Relaxed structures: RaAgSF

In RaAgSF, one Ag atom in 8 was replaced by Zn, Cd or Hg. All runs used one cell of 32 atoms, in which the atoms and the lattice relaxed.

RaAgSF (P4/nmm), relaxed in N12 (VASP):
{"group": "P4/nmm", "origin": 2, "cell": {"a": 4.292, "c": 9.389}, "sites": [["Ag", "2a", 0.25, 0.75, 0], ["F", "2b", 0.25, 0.75, 0.5], ["Ra", "2c", 0.25, 0.25, 0.3273], ["S", "2c", 0.25, 0.25, 0.8331]]}

RaAgSF (P4/nmm), relaxed in r2SCAN+rVV10 (our DFT code):
{"group": "P4/nmm", "origin": 2, "cell": {"a": 4.309, "c": 9.454}, "sites": [["Ag", "2a", 0.25, 0.75, 0], ["F", "2b", 0.25, 0.75, 0.5], ["Ra", "2c", 0.25, 0.25, 0.3285], ["S", "2c", 0.25, 0.25, 0.8314]]}

RaAgSF (P4/nmm), relaxed in HISS (our DFT code):
{"group": "P4/nmm", "origin": 2, "cell": {"a": 4.327, "c": 9.551}, "sites": [["Ag", "2a", 0.25, 0.75, 0], ["F", "2b", 0.25, 0.75, 0.5], ["Ra", "2c", 0.25, 0.25, 0.3298], ["S", "2c", 0.25, 0.25, 0.8332]]}

Zn substituting for Ag in RaAgSF (P4/nmm), 1 in 8, relaxed in r2SCAN (our DFT code):
{"group": "I-4m2", "cell": {"a": 8.697, "c": 19.169}, "sites": [["Ag", "2b", 0, 0, 0.5], ["Ag", "4f", 0, 0.5, 0.5021], ["Ag", "8g", 0.2355, 0.2355, 0.5], ["F", "2c", 0, 0.5, 0.25], ["F", "2d", 0, 0.5, 0.75], ["F", "4e", 0, 0, 0.2511], ["F", "8h", 0.2471, 0.2529, 0.25], ["Ra", "8i", 0, 0.2492, 0.3354], ["Ra", "8i", 0, 0.2511, 0.8341], ["S", "8i", 0, 0.2279, 0.0744], ["S", "8i", 0, 0.2513, 0.5893], ["Zn", "2a", 0, 0, 0]]}

Zn substituting for Ag in RaAgSF (P4/nmm), 1 in 8, relaxed in PBEsol (our DFT code):
{"group": "I-4m2", "cell": {"a": 8.572, "c": 18.862}, "sites": [["Ag", "2b", 0, 0, 0.5], ["Ag", "4f", 0, 0.5, 0.5015], ["Ag", "8g", 0.2386, 0.2386, 0.5], ["F", "2c", 0, 0.5, 0.25], ["F", "2d", 0, 0.5, 0.75], ["F", "4e", 0, 0, 0.2507], ["F", "8h", 0.248, 0.252, 0.25], ["Ra", "8i", 0, 0.2491, 0.3363], ["Ra", "8i", 0, 0.2514, 0.8354], ["S", "8i", 0, 0.2311, 0.0752], ["S", "8i", 0, 0.2504, 0.5874], ["Zn", "2a", 0, 0, 0]]}

Zn substituting for Ag in RaAgSF (P4/nmm), 1 in 8, relaxed in N12 (VASP):
{"group": "I-4m2", "cell": {"a": 8.612, "c": 18.888}, "sites": [["Ag", "2b", 0, 0, 0.5], ["Ag", "4f", 0, 0.5, 0.502], ["Ag", "8g", 0.2379, 0.2379, 0.5], ["F", "2c", 0, 0.5, 0.25], ["F", "2d", 0, 0.5, 0.75], ["F", "4e", 0, 0, 0.2509], ["F", "8h", 0.2475, 0.2525, 0.25], ["Ra", "8i", 0, 0.249, 0.3363], ["Ra", "8i", 0, 0.2513, 0.8349], ["S", "8i", 0, 0.228, 0.0749], ["S", "8i", 0, 0.2502, 0.5885], ["Zn", "2a", 0, 0, 0]]}

Zn substituting for Ag in RaAgSF (P4/nmm), 1 in 8, relaxed in r2SCAN+rVV10 (our DFT code):
{"group": "I-4m2", "cell": {"a": 8.639, "c": 19.017}, "sites": [["Ag", "2b", 0, 0, 0.5], ["Ag", "4f", 0, 0.5, 0.502], ["Ag", "8g", 0.2358, 0.2358, 0.5], ["F", "2c", 0, 0.5, 0.25], ["F", "2d", 0, 0.5, 0.75], ["F", "4e", 0, 0, 0.2513], ["F", "8h", 0.247, 0.253, 0.25], ["Ra", "8i", 0, 0.2498, 0.3359], ["Ra", "8i", 0, 0.2509, 0.8343], ["S", "8i", 0, 0.2289, 0.0751], ["S", "8i", 0, 0.2513, 0.5899], ["Zn", "2a", 0, 0, 0]]}

Cd substituting for Ag in RaAgSF (P4/nmm), 1 in 8, relaxed in r2SCAN (our DFT code):
{"group": "I-4m2", "cell": {"a": 8.685, "c": 19.342}, "sites": [["Ag", "2b", 0, 0, 0.5], ["Ag", "4f", 0, 0.5, 0.5005], ["Ag", "8g", 0.2465, 0.2465, 0.5], ["Cd", "2a", 0, 0, 0], ["F", "2c", 0, 0.5, 0.25], ["F", "2d", 0, 0.5, 0.75], ["F", "4e", 0, 0, 0.2487], ["F", "8h", 0.2494, 0.2506, 0.75], ["Ra", "8i", 0, 0.2487, 0.334], ["Ra", "8i", 0, 0.252, 0.8342], ["S", "8i", 0, 0.2494, 0.5846], ["S", "8i", 0, 0.2511, 0.0844]]}

Cd substituting for Ag in RaAgSF (P4/nmm), 1 in 8, relaxed in PBEsol (our DFT code):
{"group": "I-4m2", "cell": {"a": 8.569, "c": 18.985}, "sites": [["Ag", "2b", 0, 0, 0.5], ["Ag", "4f", 0, 0.5, 0.5007], ["Ag", "8g", 0.2475, 0.2475, 0.5], ["Cd", "2a", 0, 0, 0], ["F", "2c", 0, 0.5, 0.25], ["F", "2d", 0, 0.5, 0.75], ["F", "4e", 0, 0, 0.2485], ["F", "8h", 0.249, 0.251, 0.75], ["Ra", "8i", 0, 0.2485, 0.3351], ["Ra", "8i", 0, 0.2521, 0.8354], ["S", "8i", 0, 0.2495, 0.5836], ["S", "8i", 0, 0.2526, 0.084]]}

Cd substituting for Ag in RaAgSF (P4/nmm), 1 in 8, relaxed in N12 (VASP):
{"group": "I-4m2", "cell": {"a": 8.606, "c": 19.016}, "sites": [["Ag", "2b", 0, 0, 0.5], ["Ag", "4f", 0, 0.5, 0.5006], ["Ag", "8g", 0.247, 0.247, 0.5], ["Cd", "2a", 0, 0, 0], ["F", "2c", 0, 0.5, 0.25], ["F", "2d", 0, 0.5, 0.75], ["F", "4e", 0, 0, 0.2487], ["F", "8h", 0.2493, 0.2507, 0.75], ["Ra", "8i", 0, 0.2486, 0.3349], ["Ra", "8i", 0, 0.2521, 0.8352], ["S", "8i", 0, 0.2495, 0.584], ["S", "8i", 0, 0.2519, 0.0847]]}

Cd substituting for Ag in RaAgSF (P4/nmm), 1 in 8, relaxed in r2SCAN+rVV10 (our DFT code):
{"group": "I-4m2", "cell": {"a": 8.633, "c": 19.157}, "sites": [["Ag", "2b", 0, 0, 0.5], ["Ag", "4f", 0, 0.5, 0.5005], ["Ag", "8g", 0.2467, 0.2467, 0.5], ["Cd", "2a", 0, 0, 0], ["F", "2c", 0, 0.5, 0.25], ["F", "2d", 0, 0.5, 0.75], ["F", "4e", 0, 0, 0.2487], ["F", "8h", 0.2493, 0.2507, 0.75], ["Ra", "8i", 0, 0.2486, 0.3344], ["Ra", "8i", 0, 0.252, 0.8346], ["S", "8i", 0, 0.2494, 0.585], ["S", "8i", 0, 0.2515, 0.0852]]}

Hg substituting for Ag in RaAgSF (P4/nmm), 1 in 8, spin-polarized, relaxed in r2SCAN (our DFT code):
{"group": "I-4m2", "cell": {"a": 8.706, "c": 19.182}, "sites": [["Ag", "2b", 0, 0, 0.5], ["Ag", "4f", 0, 0.5, 0.0005], ["Ag", "8g", 0.2497, 0.2497, 0], ["F", "2c", 0, 0.5, 0.25], ["F", "2d", 0, 0.5, 0.75], ["F", "4e", 0, 0, 0.2477], ["F", "8h", 0.2478, 0.2522, 0.75], ["Hg", "2a", 0, 0, 0], ["Ra", "8i", 0, 0.2483, 0.3336], ["Ra", "8i", 0, 0.2512, 0.8354], ["S", "8i", 0, 0.2506, 0.5828], ["S", "8i", 0, 0.2632, 0.0886]]}

Hg substituting for Ag in RaAgSF (P4/nmm), 1 in 8, spin-polarized, relaxed in PBEsol (our DFT code):
{"group": "I-4m2", "cell": {"a": 8.581, "c": 18.869}, "sites": [["Ag", "2b", 0, 0, 0.5], ["Ag", "4f", 0, 0.5, 0.5002], ["Ag", "8g", 0.2499, 0.2499, 0.5], ["F", "2c", 0, 0.5, 0.25], ["F", "2d", 0, 0.5, 0.75], ["F", "4e", 0, 0, 0.2475], ["F", "8h", 0.2479, 0.2521, 0.75], ["Hg", "2a", 0, 0, 0], ["Ra", "8i", 0, 0.2481, 0.3347], ["Ra", "8i", 0, 0.2514, 0.8365], ["S", "8i", 0, 0.2502, 0.5824], ["S", "8i", 0, 0.2632, 0.0875]]}

Hg substituting for Ag in RaAgSF (P4/nmm), 1 in 8, spin-polarized, relaxed in N12 (VASP):
{"group": "I-4m2", "cell": {"a": 8.619, "c": 18.912}, "sites": [["Ag", "2b", 0, 0, 0.5], ["Ag", "4f", 0, 0.5, 0], ["Ag", "8g", 0.2489, 0.2489, 0.5], ["F", "2c", 0, 0.5, 0.25], ["F", "2d", 0, 0.5, 0.75], ["F", "4e", 0, 0, 0.2476], ["F", "8h", 0.2478, 0.2522, 0.75], ["Hg", "2a", 0, 0, 0], ["Ra", "8i", 0, 0.2483, 0.3344], ["Ra", "8i", 0, 0.2513, 0.8362], ["S", "8i", 0, 0.2504, 0.5828], ["S", "8i", 0, 0.2635, 0.0881]]}

Hg substituting for Ag in RaAgSF (P4/nmm), 1 in 8, spin-polarized, relaxed in r2SCAN+rVV10 (our DFT code):
{"group": "I-4m2", "cell": {"a": 8.65, "c": 19.014}, "sites": [["Ag", "2b", 0, 0, 0.5], ["Ag", "4f", 0, 0.5, 0.0005], ["Ag", "8g", 0.2495, 0.2495, 0], ["F", "2c", 0, 0.5, 0.25], ["F", "2d", 0, 0.5, 0.75], ["F", "4e", 0, 0, 0.2476], ["F", "8h", 0.2477, 0.2523, 0.75], ["Hg", "2a", 0, 0, 0], ["Ra", "8i", 0, 0.2479, 0.3339], ["Ra", "8i", 0, 0.2512, 0.8359], ["S", "8i", 0, 0.2506, 0.5833], ["S", "8i", 0, 0.2629, 0.0893]]}

Hg substituting for Ag in RaAgSF (P4/nmm), 1 in 8, spin-polarized, relaxed in HSE06 (our DFT code):
{"group": "I-4m2", "cell": {"a": 8.712, "c": 19.23}, "sites": [["Ag", "2b", 0, 0, 0.5], ["Ag", "4f", 0, 0.5, 0.0007], ["Ag", "8g", 0.2496, 0.2496, 0], ["F", "2c", 0, 0.5, 0.25], ["F", "2d", 0, 0.5, 0.75], ["F", "4e", 0, 0, 0.2482], ["F", "8h", 0.248, 0.252, 0.75], ["Hg", "2a", 0, 0, 0], ["Ra", "8i", 0, 0.2489, 0.3336], ["Ra", "8i", 0, 0.2511, 0.8351], ["S", "8i", 0, 0.2509, 0.5824], ["S", "8i", 0, 0.2626, 0.0885]]}

Hg substituting for Ag in RaAgSF (P4/nmm), 1 in 8, spin-polarized, relaxed in HISS (our DFT code):
{"group": "I-4m2", "cell": {"a": 8.683, "c": 19.227}, "sites": [["Ag", "2b", 0, 0, 0.5], ["Ag", "4f", 0, 0.5, 0.0006], ["Ag", "8g", 0.2495, 0.2495, 0], ["F", "2c", 0, 0.5, 0.25], ["F", "2d", 0, 0.5, 0.75], ["F", "4e", 0, 0, 0.2482], ["F", "8h", 0.248, 0.252, 0.75], ["Hg", "2a", 0, 0, 0], ["Ra", "8i", 0, 0.2488, 0.3334], ["Ra", "8i", 0, 0.2511, 0.835], ["S", "8i", 0, 0.2509, 0.5824], ["S", "8i", 0, 0.2622, 0.0884]]}
